Relaxed surfaces of Zr2CPb (P63/mmc)

Miller indices refer to the conventional cell with roughly a = 3.4 Å, c = 14.8 Å. A slab's termination, or an adsorbate's site, needn't be the most stable one. Unless it was free, the lattice is the bulk crystal's, which may come from another functional.

A (0001) slab (2 C, 2 Pb and 4 Zr atoms), relaxed in r2SCAN with the first 3 atoms held:
8
Lattice="3.4073 0 0 -1.7037 2.9508 0 0 0 27.367" pbc="T T F"
Pb 0 1.967 12.436
Zr 1.704 0.984 14.931
C 0 0 16.151
Zr 0 1.967 7.495
C 0 0 8.707
Zr 1.704 0.984 9.934
Zr 0 1.967 17.384
Pb 1.704 0.984 20.083

A (10-10) slab (8 C, 8 Pb and 16 Zr atoms), relaxed in r2SCAN:
32
Lattice="3.4073 0 0 0 14.8619 0 0 0 27.7869" pbc="T T F"
Pb 1.704 3.715 7.44
Zr 0 1.343 8.688
Zr 0 6.088 8.688
C 1.704 0.108 9.489
C 1.704 7.323 9.489
Pb 0 3.715 10.53
Zr 0 8.561 10.472
Zr 0 13.731 10.472
Pb 1.704 11.146 11.054
Zr 1.704 1.281 11.534
Zr 1.704 6.15 11.534
C 0 0.022 12.438
C 0 7.409 12.438
Zr 1.704 8.65 13.369
Zr 1.704 13.642 13.369
Pb 1.704 3.715 13.576
Pb 0 11.146 14.211
Zr 0 1.22 14.417
Zr 0 6.211 14.417
C 1.704 7.452 15.349
C 1.704 14.84 15.349
Zr 0 8.712 16.253
Zr 0 13.581 16.253
Pb 0 3.715 16.733
Zr 1.704 1.131 17.315
Zr 1.704 6.3 17.315
Pb 1.704 11.146 17.257
C 0 7.539 18.298
C 0 14.754 18.298
Zr 1.704 8.774 19.099
Zr 1.704 13.519 19.099
Pb 0 11.146 20.346

A (10-11) slab (8 C, 8 Pb and 16 Zr atoms), relaxed in r2SCAN with the first 13 atoms held:
32
Lattice="3.4073 0 0 1.7037 15.152 0 0 0 27.5386" pbc="T T F"
C 3.407 6.139 11.597
Pb 1.704 2.303 11.838
Zr 1.704 14.817 12.317
Zr 1.704 7.145 12.799
C 3.407 13.428 13.044
Zr 3.407 4.559 13.289
Zr 1.704 12.039 13.771
Pb 3.407 9.401 14.25
C 1.704 5.565 14.491
Pb 3.407 1.729 14.732
Zr 3.407 14.242 15.211
Zr 3.407 6.57 15.694
C 1.704 12.853 15.938
Zr 3.407 5.622 7.766
Pb 3.407 2.758 8.518
C 1.704 6.662 8.713
Zr 1.704 0.26 9.586
Zr 3.407 7.673 9.944
C 1.704 14.04 10.112
Zr 1.704 5.055 10.435
Zr 3.407 12.65 10.882
Pb 1.704 10.034 11.078
Zr 1.704 4.001 16.28
Zr 3.407 11.454 16.6
Pb 1.704 8.818 17.16
C 3.407 5.047 17.449
Pb 1.704 1.206 17.764
Zr 1.704 13.646 18.055
Zr 1.704 6.105 18.481
C 3.407 12.242 18.826
Zr 1.704 10.872 19.361
Pb 3.407 8.255 20.139

A (10-12) slab (8 C, 8 Pb and 16 Zr atoms), relaxed in r2SCAN:
32
Lattice="3.4073 0 0 0 15.9908 0 0 0 25.9568" pbc="T T F"
Zr 0 4.856 7.658
Pb 0 1.944 7.938
Zr 1.704 15.347 8.649
C 1.704 5.669 8.789
C 0 13.914 8.938
Pb 0 9.631 9.096
Zr 1.704 12.39 9.416
Zr 0 6.518 10.126
Zr 1.704 3.833 10.25
Pb 1.704 0.942 11.217
Zr 0 14.273 11.279
C 0 4.672 11.577
C 1.704 12.765 11.651
Pb 1.704 8.582 11.842
Zr 0 11.261 12.036
Zr 1.704 5.504 12.906
Zr 0 2.864 13.051
Zr 1.704 13.097 13.921
Pb 0 15.776 14.115
C 0 11.593 14.305
C 1.704 3.696 14.379
Pb 0 7.425 14.739
Zr 1.704 10.085 14.678
Zr 0 4.535 15.707
Zr 1.704 1.85 15.831
Zr 0 11.968 16.54
Pb 1.704 14.727 16.861
C 1.704 10.444 17.018
C 0 2.699 17.167
Zr 0 9.011 17.308
Pb 1.704 6.423 18.019
Zr 1.704 3.511 18.299
